Relaxed structures: Fm-3m Ir(100) on I4/mmm ZrAl3(001)

2 cells of Ir(100) on 1 of ZrAl3(001), with [010] along [010]; the film is strained by +4.2% and +4.2% in the plane and −2.9% along its normal. The learned potential PET-MAD placed the film on the substrate, for up to three pairs of terminations. DFT then relaxed up to 6 Å on each side of the interface, with the rest of the substrate held and the rest of the film rigid, and the same atoms of each slab alone.

The interface (Al12Ir14Zr4), relaxed in r2SCAN+rVV10:
30
Lattice="3.994 0 0 0 3.994 0 0 0 40.96" pbc="T T F"
Al 1.994 1.998 6.684
Zr 3.993 3.992 6.856
Al 1.998 0.001 8.811
Al 0 1.996 8.811
Zr 0.004 3.992 10.827
Al 2 1.995 10.996
Al 1.997 0 13.086
Al 0 1.997 13.086
Al 0 0 15.228
Zr 1.997 1.997 15.34
Al 1.998 0 17.384
Al 0.001 1.997 17.384
Al 0.001 0 19.51
Zr 1.998 1.997 19.467
Al 1.999 0 21.637
Al 0.002 1.997 21.637
Ir 1.999 1.997 23.078
Ir 0.002 3.993 23.299
Ir 0.002 1.996 25.132
Ir 1.999 3.994 25.132
Ir 2 1.997 26.927
Ir 0.002 3.994 26.934
Ir 0.002 1.996 28.8
Ir 1.999 3.993 28.8
Ir 0.002 0 30.673
Ir 1.999 1.997 30.673
Ir 0.003 1.995 32.553
Ir 2 3.992 32.553
Ir 2.003 1.995 34.287
Ir 0.006 3.992 34.287

The strained slab of Fm-3m Ir(100) alone (Ir14), relaxed in r2SCAN+rVV10:
14
Lattice="3.994 0 0 0 3.994 0 0 0 24" pbc="T T F"
Ir 0.004 0.001 6.541
Ir 2 1.998 6.541
Ir 2.002 0 8.263
Ir 0.003 1.998 8.263
Ir 0.005 0.001 10.166
Ir 2.001 1.997 10.166
Ir 2.001 0.001 11.999
Ir 0.004 1.998 11.999
Ir 0.004 0.001 13.872
Ir 2.001 1.998 13.872
Ir 0.005 1.996 15.752
Ir 2.002 3.993 15.752
Ir 2.005 1.996 17.486
Ir 0.007 3.993 17.486

The interface (Al12Ir14Zr4), relaxed in r2SCAN+rVV10:
30
Lattice="3.994 0 0 0 3.994 0 0 0 40.96" pbc="T T F"
Al 3.988 1.996 6.537
Al 1.994 3.993 6.538
Al 3.989 0 8.642
Zr 1.993 1.996 8.738
Al 1.994 0 10.771
Al 3.991 1.996 10.772
Zr 1.997 1.997 12.79
Al 0 0 12.902
Al 1.997 0 15.043
Al 0 1.997 15.043
Al 1.997 1.998 17.144
Zr 0 0.001 17.298
Al 1.997 0.001 19.318
Al 0 1.998 19.318
Zr 0 0.002 21.351
Al 1.997 1.999 21.676
Ir 1.997 0.003 23.37
Ir 0 2 23.37
Ir 1.997 1.999 25.229
Ir 0 0.003 25.269
Ir 1.997 0.002 27.071
Ir 0.001 2 27.071
Ir 0 0.003 28.934
Ir 1.997 2 28.934
Ir 1.997 0.003 30.807
Ir 0 2 30.807
Ir 0.001 0.002 32.687
Ir 1.998 1.999 32.687
Ir 2.001 0.001 34.421
Ir 0.004 1.998 34.421
